Relaxed structures from a DFT study of a neutral In atom on Si's site in Cl-covered Si(110)

They can include metastable forms and reference structures, such as a clean host or a free molecule. Learned potentials proposed many of the starting structures, and made any amorphous part.

A slab (Cl12H12InSi107, net moment 1 μB), relaxed in r2SCAN+rVV10 with the first 24 atoms held:
132
Lattice="11.5311 0 0 0 10.8716 0 0 0 30" pbc="T T F"
H 0 0.499 6
H 3.844 0.499 6
H 7.687 0.499 6
H 1.922 3.578 6
H 5.766 3.578 6
H 9.609 3.578 6
H 0 5.934 6
H 3.844 5.934 6
H 7.687 5.934 6
H 1.922 9.014 6
H 5.766 9.014 6
H 9.609 9.014 6
Si 0 1.359 7.217
Si 3.844 1.359 7.217
Si 7.687 1.359 7.217
Si 1.922 2.718 7.217
Si 5.766 2.718 7.217
Si 9.609 2.718 7.217
Si 0 6.795 7.217
Si 3.844 6.795 7.217
Si 7.687 6.795 7.217
Si 1.922 8.154 7.217
Si 5.766 8.154 7.217
Si 9.609 8.154 7.217
Si 3.843 -0.001 9.13
Si 7.688 -0.001 9.13
Si 1.922 4.077 9.133
Si 5.765 4.076 9.132
Si 9.609 4.077 9.133
Si 0 5.435 9.129
Si 3.844 5.434 9.126
Si 7.687 5.434 9.126
Si 1.922 9.513 9.132
Si 5.765 9.514 9.131
Si 9.609 9.513 9.132
Si 0 10.87 9.128
Si 0 1.358 11.045
Si 7.688 1.358 11.05
Si 0 6.795 11.046
Si 3.844 6.796 11.04
Si 7.687 6.796 11.04
Si 3.843 1.358 11.05
Si 1.922 2.717 11.054
Si 5.765 2.716 11.052
Si 9.609 2.717 11.054
Si 1.922 8.154 11.054
Si 5.765 8.155 11.052
Si 9.609 8.154 11.054
Si 0 0 12.963
Si 3.843 0 12.972
Si 7.688 0 12.971
Si 1.923 4.078 12.977
Si 5.765 4.075 12.974
Si 9.608 4.078 12.977
Si 0 5.436 12.965
Si 3.845 5.436 12.955
Si 7.686 5.436 12.955
Si 1.921 9.511 12.98
Si 5.765 9.512 12.978
Si 9.609 9.511 12.98
Si 0 1.367 14.874
Si 3.844 1.359 14.893
Si 7.687 1.359 14.891
Si 1.923 2.72 14.905
Si 5.765 2.719 14.903
Si 9.607 2.72 14.905
Si 0 6.792 14.885
Si 3.843 6.792 14.87
Si 7.687 6.792 14.87
Si 1.922 8.152 14.907
Si 5.765 8.152 14.903
Si 9.609 8.152 14.907
Si 0 0.008 16.784
Si 3.843 0.001 16.813
Si 7.688 0 16.811
Si 1.921 4.07 16.84
Si 5.765 4.067 16.836
Si 9.609 4.07 16.841
Si 0 5.43 16.798
Si 3.843 5.429 16.778
Si 7.687 5.429 16.779
Si 1.915 9.519 16.833
Si 5.765 9.515 16.83
Si 9.616 9.52 16.832
Si 0 1.347 18.706
Si 3.848 1.358 18.733
Si 7.682 1.359 18.729
Si 0 6.79 18.709
Si 3.827 6.823 18.657
Si 7.704 6.825 18.656
Si 1.922 2.698 18.773
Si 5.765 2.717 18.779
Si 9.609 2.698 18.774
Si 1.91 8.161 18.765
Si 5.765 8.152 18.756
Si 9.621 8.162 18.763
Si 3.839 5.428 20.506
Si 7.695 5.432 20.505
Si 5.77 4.145 20.645
Si 0.001 5.38 20.58
Si -0.001 10.828 20.589
Si 3.846 10.854 20.632
Si 7.679 10.853 20.625
Si 1.938 4.066 20.7
Si 9.594 4.068 20.699
Si 1.929 9.499 20.724
Si 5.763 9.512 20.695
Si 9.6 9.502 20.721
Si 11.527 1.338 22.444
Si 3.857 6.76 22.39
Si 7.675 6.763 22.39
Si 11.53 6.756 22.435
Si 3.819 1.291 22.549
Si 7.71 1.294 22.539
Si 5.765 8.064 22.55
Si 1.924 2.642 22.597
Si 9.601 2.648 22.599
Si 1.927 8.033 22.589
Si 9.604 8.038 22.586
In 5.753 3.014 22.981
Cl 3.963 5.523 24.037
Cl 7.578 5.532 24.041
Cl 11.529 0.194 24.141
Cl 7.784 0.184 24.247
Cl 11.524 5.657 24.161
Cl 3.73 0.179 24.258
Cl 5.762 8.582 24.541
Cl 1.893 3.155 24.587
Cl 9.636 3.151 24.591
Cl 1.917 8.502 24.595
Cl 9.608 8.512 24.591
Cl 5.783 3.072 25.344

A slab (Cl12H12InSi107, net moment 1 μB), relaxed in r2SCAN+rVV10 with the first 24 atoms held:
132
Lattice="11.5311 0 0 0 10.8716 0 0 0 30" pbc="T T F"
H 0 0.499 6
H 3.844 0.499 6
H 7.687 0.499 6
H 1.922 3.578 6
H 5.766 3.578 6
H 9.609 3.578 6
H 0 5.934 6
H 3.844 5.934 6
H 7.687 5.934 6
H 1.922 9.014 6
H 5.766 9.014 6
H 9.609 9.014 6
Si 0 1.359 7.217
Si 3.844 1.359 7.217
Si 7.687 1.359 7.217
Si 1.922 2.718 7.217
Si 5.766 2.718 7.217
Si 9.609 2.718 7.217
Si 0 6.795 7.217
Si 3.844 6.795 7.217
Si 7.687 6.795 7.217
Si 1.922 8.154 7.217
Si 5.766 8.154 7.217
Si 9.609 8.154 7.217
Si 0 -0.001 9.129
Si 1.922 4.077 9.133
Si 5.766 4.078 9.128
Si 9.609 4.077 9.133
Si 0 5.434 9.129
Si 3.843 5.435 9.129
Si 7.688 5.435 9.129
Si 1.921 9.513 9.132
Si 5.766 9.513 9.132
Si 9.61 9.513 9.132
Si 3.843 10.87 9.129
Si 7.688 10.87 9.129
Si 0 1.358 11.047
Si 3.844 1.356 11.047
Si 7.687 1.356 11.047
Si 5.766 2.716 11.045
Si 0 6.794 11.046
Si 3.843 6.797 11.045
Si 7.688 6.797 11.045
Si 1.923 2.716 11.055
Si 9.608 2.716 11.054
Si 1.921 8.154 11.054
Si 5.765 8.156 11.055
Si 9.61 8.154 11.054
Si 0 0.001 12.967
Si 3.843 0 12.969
Si 7.688 0 12.969
Si 1.925 4.076 12.979
Si 5.765 4.075 12.964
Si 9.606 4.076 12.978
Si 0 5.43 12.961
Si 3.845 5.437 12.962
Si 7.686 5.437 12.962
Si 1.921 9.51 12.982
Si 5.765 9.511 12.983
Si 9.61 9.51 12.982
Si 0 1.372 14.876
Si 3.845 1.359 14.888
Si 7.686 1.359 14.888
Si 1.925 2.724 14.909
Si 5.765 2.725 14.888
Si 9.606 2.724 14.909
Si 0 6.783 14.88
Si 3.843 6.789 14.886
Si 7.688 6.789 14.886
Si 1.917 8.146 14.906
Si 5.765 8.15 14.909
Si 9.614 8.146 14.906
Si 0 0.021 16.789
Si 1.922 4.073 16.848
Si 5.765 4.06 16.825
Si 9.609 4.074 16.848
Si 0 5.436 16.802
Si 3.845 5.43 16.8
Si 7.686 5.43 16.8
Si 1.902 9.514 16.829
Si 5.766 9.51 16.839
Si 9.629 9.515 16.829
Si 3.83 10.853 16.793
Si 7.701 10.854 16.793
Si 3.841 1.334 18.702
Si 7.69 1.335 18.702
Si 0 1.361 18.715
Si 5.765 2.658 18.706
Si 0 6.801 18.711
Si 3.824 6.828 18.684
Si 7.707 6.829 18.684
Si 1.93 2.708 18.782
Si 9.6 2.708 18.782
Si 1.907 8.183 18.779
Si 5.766 8.156 18.776
Si 9.623 8.183 18.779
Si 0 5.396 20.577
Si 3.72 5.52 20.578
Si 7.811 5.521 20.578
Si 0 10.854 20.605
Si 3.852 10.866 20.622
Si 7.679 10.867 20.621
Si 1.92 4.071 20.72
Si 9.612 4.071 20.72
Si 1.926 9.52 20.75
Si 5.765 9.524 20.708
Si 9.605 9.52 20.75
In 5.766 4.025 20.879
Si 0 6.757 22.441
Si 0 1.373 22.458
Si 3.833 6.811 22.472
Si 7.7 6.812 22.472
Si 3.844 1.297 22.556
Si 7.687 1.298 22.555
Si 1.944 2.642 22.61
Si 9.587 2.643 22.611
Si 5.766 8.096 22.583
Si 1.899 8.08 22.654
Si 9.633 8.081 22.654
Si 5.765 2.537 22.925
Cl -0.001 5.593 24.122
Cl 3.93 5.608 24.129
Cl 7.603 5.607 24.128
Cl 3.611 0.109 24.208
Cl 7.92 0.108 24.206
Cl 0 0.223 24.153
Cl 1.936 3.154 24.608
Cl 9.596 3.153 24.609
Cl 5.766 8.638 24.57
Cl 1.806 8.49 24.673
Cl 9.726 8.49 24.674
Cl 5.766 2.951 24.942

A slab (Cl12H12InSi107, net moment 1 μB), relaxed in r2SCAN+rVV10 with the first 24 atoms held:
132
Lattice="11.5311 0 0 0 10.8716 0 0 0 30" pbc="T T F"
H 0 0.499 6
H 3.844 0.499 6
H 7.687 0.499 6
H 1.922 3.578 6
H 5.766 3.578 6
H 9.609 3.578 6
H 0 5.934 6
H 3.844 5.934 6
H 7.687 5.934 6
H 1.922 9.014 6
H 5.766 9.014 6
H 9.609 9.014 6
Si 0 1.359 7.217
Si 3.844 1.359 7.217
Si 7.687 1.359 7.217
Si 1.922 2.718 7.217
Si 5.766 2.718 7.217
Si 9.609 2.718 7.217
Si 0 6.795 7.217
Si 3.844 6.795 7.217
Si 7.687 6.795 7.217
Si 1.922 8.154 7.217
Si 5.766 8.154 7.217
Si 9.609 8.154 7.217
Si 0 0 9.13
Si 1.923 4.078 9.132
Si 5.765 4.08 9.123
Si 9.608 4.078 9.132
Si 0 5.436 9.13
Si 3.843 5.437 9.129
Si 7.688 5.437 9.129
Si 1.921 9.512 9.132
Si 5.765 9.511 9.134
Si 9.61 9.512 9.133
Si 3.843 10.868 9.129
Si 7.688 10.868 9.129
Si 0 1.365 11.044
Si 3.845 1.356 11.046
Si 7.686 1.356 11.046
Si 5.766 2.717 11.034
Si 0 6.794 11.05
Si 3.843 6.796 11.049
Si 7.688 6.796 11.049
Si 1.925 2.718 11.053
Si 9.606 2.718 11.053
Si 1.92 8.156 11.056
Si 5.765 8.155 11.06
Si 9.611 8.156 11.056
Si 0 0.013 12.966
Si 3.843 0.005 12.973
Si 7.688 0.005 12.973
Si 1.925 4.07 12.981
Si 5.765 4.071 12.951
Si 9.606 4.07 12.981
Si 0 5.422 12.961
Si 3.844 5.436 12.968
Si 7.687 5.436 12.968
Si 1.916 9.521 12.978
Si 5.765 9.514 12.987
Si 9.615 9.521 12.977
Si 0 1.358 14.895
Si 3.844 1.361 14.894
Si 7.686 1.362 14.894
Si 1.922 2.72 14.916
Si 5.765 2.733 14.881
Si 9.609 2.72 14.916
Si 0 6.771 14.88
Si 3.828 6.812 14.876
Si 7.703 6.812 14.876
Si 1.9 8.153 14.896
Si 5.765 8.156 14.916
Si 9.631 8.153 14.896
Si 5.765 4.149 16.738
Si 0 0.001 16.816
Si 1.928 4.074 16.85
Si 9.603 4.075 16.85
Si 0 5.433 16.814
Si 3.834 5.463 16.788
Si 7.697 5.463 16.788
Si 1.906 9.482 16.839
Si 9.625 9.483 16.839
Si 3.822 10.845 16.792
Si 7.709 10.845 16.792
Si 5.766 9.509 16.852
Si 3.715 1.26 18.716
Si 7.816 1.261 18.716
Si 0 1.367 18.727
Si 0 6.795 18.731
Si 3.853 6.791 18.727
Si 7.678 6.791 18.727
Si 1.909 2.718 18.79
Si 9.621 2.718 18.79
Si 1.925 8.149 18.804
Si 9.605 8.15 18.804
Si 5.765 8.156 18.791
In 5.765 2.754 18.869
Si 0 5.41 20.613
Si 3.836 5.453 20.646
Si 7.694 5.453 20.646
Si 3.822 10.838 20.627
Si 7.708 10.838 20.627
Si 0 10.853 20.614
Si 1.933 4.091 20.725
Si 9.598 4.091 20.725
Si 5.765 9.531 20.719
Si 1.907 9.499 20.762
Si 9.624 9.499 20.762
Si 5.765 4.187 20.96
Si 0 1.371 22.469
Si 3.855 1.376 22.474
Si 7.676 1.376 22.475
Si 0 6.764 22.499
Si 3.83 6.834 22.5
Si 7.701 6.834 22.5
Si 1.928 2.655 22.598
Si 9.604 2.655 22.598
Si 5.766 8.113 22.609
Si 5.766 2.69 22.738
Si 1.896 8.088 22.659
Si 9.636 8.088 22.659
Cl 3.798 0.231 24.173
Cl 7.732 0.231 24.173
Cl 0 0.28 24.199
Cl -0.001 5.664 24.221
Cl 3.891 5.685 24.194
Cl 7.639 5.684 24.194
Cl 1.94 3.182 24.588
Cl 9.591 3.182 24.589
Cl 5.766 8.637 24.603
Cl 9.663 8.608 24.65
Cl 1.868 8.607 24.65
Cl 5.765 3.082 24.762

A slab (Cl12H12InSi107, net moment 1 μB), relaxed in r2SCAN+rVV10 with the first 24 atoms held:
132
Lattice="11.5311 0 0 0 10.8716 0 0 0 30" pbc="T T F"
H 0 0.499 6
H 3.844 0.499 6
H 7.687 0.499 6
H 1.922 3.578 6
H 5.766 3.578 6
H 9.609 3.578 6
H 0 5.934 6
H 3.844 5.934 6
H 7.687 5.934 6
H 1.922 9.014 6
H 5.766 9.014 6
H 9.609 9.014 6
Si 0 1.359 7.217
Si 3.844 1.359 7.217
Si 7.687 1.359 7.217
Si 1.922 2.718 7.217
Si 5.766 2.718 7.217
Si 9.609 2.718 7.217
Si 0 6.795 7.217
Si 3.844 6.795 7.217
Si 7.687 6.795 7.217
Si 1.922 8.154 7.217
Si 5.766 8.154 7.217
Si 9.609 8.154 7.217
Si 0 0.001 9.131
Si 1.925 4.077 9.132
Si 5.766 4.081 9.116
Si 9.606 4.077 9.132
Si 0 5.429 9.127
Si 3.844 5.438 9.13
Si 7.687 5.438 9.13
Si 1.92 9.511 9.134
Si 5.766 9.512 9.136
Si 9.611 9.511 9.134
Si 3.842 10.87 9.131
Si 7.689 10.87 9.131
Si 0 1.373 11.042
Si 3.844 1.359 11.05
Si 7.687 1.359 11.05
Si 5.765 2.723 11.024
Si 0 6.781 11.047
Si 1.925 2.724 11.057
Si 9.606 2.724 11.057
Si 3.843 6.792 11.055
Si 7.688 6.792 11.055
Si 1.914 8.145 11.052
Si 9.617 8.145 11.052
Si 5.765 8.152 11.061
Si 5.765 4.063 12.946
Si 0 0.026 12.963
Si 1.923 4.076 12.989
Si 9.608 4.076 12.99
Si 0 5.438 12.979
Si 3.845 5.435 12.978
Si 7.686 5.435 12.978
Si 1.899 9.514 12.966
Si 5.766 9.51 12.988
Si 9.632 9.514 12.966
Si 3.827 10.853 12.96
Si 7.704 10.853 12.96
Si 5.765 2.641 14.793
Si 3.833 1.33 14.876
Si 7.698 1.33 14.876
Si 0 1.366 14.9
Si 1.929 2.723 14.922
Si 9.602 2.723 14.922
Si 0 6.795 14.903
Si 3.821 6.823 14.882
Si 7.71 6.823 14.882
Si 1.906 8.186 14.907
Si 5.765 8.159 14.922
Si 9.625 8.186 14.907
Si 0 0.01 16.822
Si 3.851 0.012 16.827
Si 7.68 0.012 16.827
Si 0 5.434 16.823
Si 3.716 5.541 16.816
Si 7.815 5.541 16.816
In 5.765 4.046 16.894
Si 1.909 4.077 16.859
Si 9.622 4.078 16.86
Si 1.924 9.518 16.865
Si 5.765 9.512 16.856
Si 9.606 9.518 16.865
Si 0 1.369 18.737
Si 0 6.799 18.738
Si 3.822 6.823 18.747
Si 7.709 6.823 18.747
Si 3.834 1.334 18.773
Si 7.697 1.334 18.774
Si 1.929 2.717 18.8
Si 9.601 2.717 18.8
Si 1.907 8.18 18.825
Si 5.765 8.154 18.79
Si 9.624 8.18 18.825
Si 5.765 2.63 18.989
Si 0 0.002 20.637
Si 0 5.411 20.621
Si 3.845 5.41 20.614
Si 7.685 5.41 20.614
Si 1.923 4.084 20.731
Si 9.607 4.084 20.732
Si 5.765 9.524 20.72
Si 3.824 10.832 20.651
Si 7.707 10.832 20.651
Si 5.765 4.079 20.825
Si 1.898 9.519 20.77
Si 9.633 9.519 20.769
Si 0 1.379 22.496
Si 3.849 1.361 22.505
Si 7.682 1.361 22.505
Si 0 6.77 22.498
Si 3.845 6.792 22.474
Si 7.687 6.792 22.474
Si 1.928 2.658 22.615
Si 9.603 2.658 22.616
Si 1.913 8.069 22.63
Si 5.766 8.087 22.588
Si 9.619 8.069 22.63
Si 5.766 2.667 22.704
Cl 0 0.267 24.214
Cl 3.806 0.267 24.235
Cl 7.725 0.267 24.235
Cl 0 5.689 24.232
Cl 3.885 5.688 24.198
Cl 7.646 5.688 24.198
Cl 1.934 3.198 24.602
Cl 9.597 3.198 24.602
Cl 1.915 8.598 24.618
Cl 5.766 8.639 24.57
Cl 9.616 8.598 24.617
Cl 5.766 3.128 24.711

A slab (Cl12H12InSi107, net moment 1 μB), relaxed in r2SCAN+rVV10 with the first 24 atoms held:
132
Lattice="11.5311 0 0 0 10.8716 0 0 0 30" pbc="T T F"
H 0 0.499 6
H 3.844 0.499 6
H 7.687 0.499 6
H 1.922 3.578 6
H 5.766 3.578 6
H 9.609 3.578 6
H 0 5.934 6
H 3.844 5.934 6
H 7.687 5.934 6
H 1.922 9.014 6
H 5.766 9.014 6
H 9.609 9.014 6
Si 0 1.359 7.217
Si 3.844 1.359 7.217
Si 7.687 1.359 7.217
Si 1.922 2.718 7.217
Si 5.766 2.718 7.217
Si 9.609 2.718 7.217
Si 0 6.795 7.217
Si 3.844 6.795 7.217
Si 7.687 6.795 7.217
Si 1.922 8.154 7.217
Si 5.766 8.154 7.217
Si 9.609 8.154 7.217
Si 0 0.02 9.134
Si 1.922 4.079 9.137
Si 5.766 4.071 9.111
Si 9.609 4.079 9.137
Si 0 5.439 9.137
Si 3.844 5.438 9.138
Si 7.687 5.438 9.138
Si 1.902 9.516 9.124
Si 5.765 9.512 9.137
Si 9.629 9.516 9.124
Si 3.827 10.854 9.122
Si 7.704 10.854 9.122
Si 5.766 2.642 10.947
Si 3.834 1.333 11.034
Si 7.697 1.333 11.034
Si 3.821 6.825 11.045
Si 7.71 6.825 11.045
Si 0 1.372 11.063
Si 1.931 2.726 11.066
Si 9.6 2.726 11.066
Si 0 6.794 11.064
Si 1.905 8.185 11.055
Si 5.766 8.162 11.068
Si 9.626 8.185 11.055
Si 0 0.017 12.991
Si 3.85 0.015 12.99
Si 7.681 0.015 12.99
Si 1.912 4.08 13.001
In 5.766 4.057 13.025
Si 9.619 4.08 13.001
Si 0 5.437 12.991
Si 3.715 5.553 12.991
Si 7.816 5.553 12.991
Si 1.922 9.522 13.004
Si 5.765 9.515 12.999
Si 9.609 9.521 13.004
Si 3.833 1.332 14.946
Si 7.698 1.332 14.946
Si 0 1.37 14.918
Si 1.93 2.727 14.937
Si 9.601 2.727 14.937
Si 0 6.798 14.916
Si 3.82 6.827 14.933
Si 7.711 6.827 14.933
Si 5.765 8.164 14.932
Si 1.904 8.19 14.959
Si 9.627 8.19 14.959
Si 5.766 2.637 15.104
Si 0 5.44 16.837
Si 3.845 5.437 16.835
Si 7.686 5.438 16.835
Si 0 0.029 16.853
Si 1.923 4.08 16.872
Si 5.765 4.067 16.941
Si 9.608 4.08 16.872
Si 1.899 9.516 16.902
Si 5.765 9.513 16.869
Si 9.632 9.516 16.902
Si 3.827 10.855 16.859
Si 7.704 10.855 16.859
Si 3.843 6.798 18.748
Si 7.687 6.798 18.748
Si 0 1.381 18.763
Si 3.845 1.368 18.759
Si 7.686 1.368 18.759
Si 1.926 2.724 18.81
Si 9.605 2.724 18.81
Si 0 6.788 18.76
Si 1.915 8.144 18.822
Si 9.616 8.144 18.822
Si 5.765 8.152 18.802
Si 5.766 2.724 18.87
Si 0 5.41 20.644
Si 3.846 5.421 20.64
Si 7.685 5.422 20.64
Si 0 10.856 20.639
Si 3.842 10.857 20.643
Si 7.689 10.857 20.643
Si 1.927 4.09 20.739
Si 9.604 4.09 20.739
Si 1.921 9.525 20.743
Si 5.765 9.528 20.728
Si 9.61 9.525 20.743
Si 5.765 4.092 20.789
Si 0 1.368 22.5
Si 3.845 1.366 22.508
Si 7.686 1.366 22.508
Si 0 6.8 22.5
Si 3.844 6.808 22.497
Si 7.686 6.808 22.497
Si 1.924 2.658 22.611
Si 9.607 2.658 22.611
Si 1.92 8.095 22.617
Si 5.765 8.101 22.604
Si 9.611 8.095 22.617
Si 5.766 2.662 22.655
Cl 3.862 5.741 24.242
Cl 7.669 5.741 24.242
Cl 0 0.313 24.252
Cl 3.826 0.307 24.258
Cl 7.705 0.307 24.258
Cl 0 5.749 24.255
Cl 1.922 3.23 24.586
Cl 5.766 3.196 24.641
Cl 9.608 3.23 24.586
Cl 1.916 8.651 24.597
Cl 5.765 8.668 24.581
Cl 9.616 8.65 24.597

A slab (Cl11H12InSi107), relaxed in r2SCAN+rVV10 with the first 24 atoms held:
131
Lattice="11.5311 0 0 0 10.8716 0 0 0 30" pbc="T T F"
H 0 0.499 6
H 3.844 0.499 6
H 7.687 0.499 6
H 1.922 3.578 6
H 5.766 3.578 6
H 9.609 3.578 6
H 0 5.934 6
H 3.844 5.934 6
H 7.687 5.934 6
H 1.922 9.014 6
H 5.766 9.014 6
H 9.609 9.014 6
Si 0 1.359 7.217
Si 3.844 1.359 7.217
Si 7.687 1.359 7.217
Si 1.922 2.718 7.217
Si 5.766 2.718 7.217
Si 9.609 2.718 7.217
Si 0 6.795 7.217
Si 3.844 6.795 7.217
Si 7.687 6.795 7.217
Si 1.922 8.154 7.217
Si 5.766 8.154 7.217
Si 9.609 8.154 7.217
Si 0 -0.001 9.128
Si 3.842 -0.001 9.133
Si 7.689 -0.001 9.133
Si 1.922 4.076 9.133
Si 5.766 4.077 9.126
Si 9.609 4.076 9.133
Si 0 5.435 9.132
Si 3.844 5.434 9.126
Si 7.687 5.434 9.126
Si 1.921 9.513 9.131
Si 5.766 9.516 9.131
Si 9.61 9.513 9.131
Si 0 1.359 11.045
Si 5.766 2.712 11.038
Si 3.844 6.799 11.038
Si 7.687 6.799 11.038
Si 3.842 1.356 11.056
Si 7.689 1.355 11.056
Si 1.922 2.717 11.055
Si 9.609 2.717 11.055
Si 0 6.794 11.053
Si 1.92 8.154 11.052
Si 5.766 8.158 11.053
Si 9.611 8.154 11.052
Si 5.766 4.075 12.948
Si 3.845 5.437 12.95
Si 7.686 5.437 12.95
Si 0 0.002 12.964
Si 1.924 4.079 12.977
Si 9.607 4.079 12.977
Si 0 5.435 12.976
Si 1.919 9.51 12.978
Si 5.766 9.513 12.983
Si 9.612 9.51 12.979
Si 3.841 10.87 12.984
Si 7.69 10.87 12.984
Si 0 1.376 14.871
Si 3.841 1.358 14.91
Si 7.69 1.358 14.91
Si 1.925 2.726 14.905
Si 5.766 2.713 14.861
Si 9.606 2.726 14.905
Si 0 6.787 14.904
Si 3.843 6.791 14.867
Si 7.688 6.791 14.867
Si 1.92 8.149 14.903
Si 9.611 8.149 14.903
Si 5.765 8.152 14.906
Si 0 0.014 16.774
Si 3.838 0 16.842
Si 7.693 0 16.842
Si 1.921 4.067 16.847
Si 5.766 4.064 16.772
Si 9.61 4.067 16.847
Si 0 5.432 16.833
Si 3.843 5.43 16.776
Si 7.688 5.43 16.776
Si 1.909 9.524 16.819
Si 5.766 9.52 16.833
Si 9.623 9.524 16.819
Si 3.818 6.851 18.639
Si 7.713 6.851 18.639
Si 0 1.32 18.716
Si 5.765 2.682 18.672
Si 3.84 1.341 18.784
Si 7.691 1.341 18.784
Si 1.913 2.685 18.773
Si 9.618 2.685 18.773
Si 0 6.797 18.754
Si 1.905 8.179 18.751
Si 5.765 8.173 18.763
Si 9.625 8.179 18.751
Si 5.766 4.22 20.402
Si 3.804 5.427 20.457
Si 7.727 5.427 20.457
Si 0 5.391 20.647
Si 0 10.793 20.604
Si 3.846 0.014 20.748
Si 7.685 0.014 20.748
Si 1.921 4.047 20.699
Si 9.61 4.047 20.698
Si 1.954 9.491 20.723
Si 5.766 9.537 20.712
Si 9.577 9.491 20.723
Si 0 1.317 22.443
Si 3.88 6.698 22.374
Si 7.651 6.698 22.374
In 5.766 2.854 22.482
Si 0 6.783 22.519
Si 5.765 8.037 22.515
Si 1.869 2.635 22.607
Si 9.662 2.635 22.606
Si 1.968 8.012 22.581
Si 9.563 8.011 22.581
Si 3.767 1.367 22.693
Si 7.765 1.367 22.693
Cl 4.057 5.4 23.99
Cl 7.473 5.4 23.99
Cl -0.001 0.164 24.144
Cl 0.001 5.881 24.355
Cl 3.808 0.435 24.521
Cl 7.725 0.435 24.522
Cl 2.099 8.604 24.546
Cl 9.433 8.603 24.546
Cl 5.766 8.668 24.47
Cl 1.762 3.264 24.569
Cl 9.769 3.265 24.568
